Relaxed structures: Im-3m K(100) on Pm-3m Sr3SnO(100)

1 cell of K(100) on 1 of Sr3SnO(100), with [010] along [010]; the film is strained by −3.3% and −3.3% in the plane and +5.8% along its normal. The learned potential PET-MAD placed the film on the substrate, for up to three pairs of terminations. DFT then relaxed up to 6 Å on each side of the interface, with the rest of the substrate held and the rest of the film rigid, and the same atoms of each slab alone.

The interface (K5O3Sn3Sr9), relaxed in r2SCAN+rVV10:
20
Lattice="5.1311 0 0 0 5.1311 0 0 0 40.96" pbc="T T F"
Sr 5.123 2.56 6.713
Sr 2.558 5.125 6.704
O 2.562 2.559 6.878
Sn 5.129 0 9.205
Sr 2.563 2.562 9.309
Sr 2.566 0 11.885
Sr 0 2.566 11.885
O 2.566 2.566 11.885
Sn 0 0 14.45
Sr 2.566 2.566 14.45
Sr 2.566 0.001 17.027
Sr 0 2.567 17.027
O 2.566 2.567 17.01
Sn 0 0.001 19.316
Sr 2.566 2.57 19.673
K 5.13 0.039 22.711
K 2.556 2.63 25.843
K 5.116 0.076 28.708
K 2.553 2.636 31.497
K 5.123 0.073 34.331

The strained slab of Im-3m K(100) alone (K5), relaxed in r2SCAN+rVV10:
5
Lattice="5.1311 0 0 0 5.1311 0 0 0 25.6" pbc="T T F"
K 5.127 0.08 7.184
K 2.548 2.644 10.044
K 5.106 0.085 12.793
K 2.543 2.645 15.583
K 5.114 0.082 18.416

The interface (K5O3Sn3Sr9), relaxed in r2SCAN+rVV10:
20
Lattice="5.1311 0 0 0 5.1311 0 0 0 40.96" pbc="T T F"
Sr 2.561 2.565 6.811
Sn 5.126 0.001 7.169
O 2.562 2.564 9.518
Sr 2.563 0.001 9.551
Sr 5.128 2.568 9.554
Sn 0 0 12.152
Sr 2.566 2.566 12.152
Sr 2.566 0 14.718
Sr 0 2.566 14.718
O 2.566 2.566 14.718
Sn 0.001 0 17.343
Sr 2.566 2.566 17.278
O 2.568 2.566 19.763
Sr 2.566 0.001 19.851
Sr 0.001 2.566 19.852
K 2.573 2.568 23.039
K 0.013 0.003 25.658
K 2.582 2.569 28.605
K 0.019 5.129 31.395
K 2.59 2.566 34.228
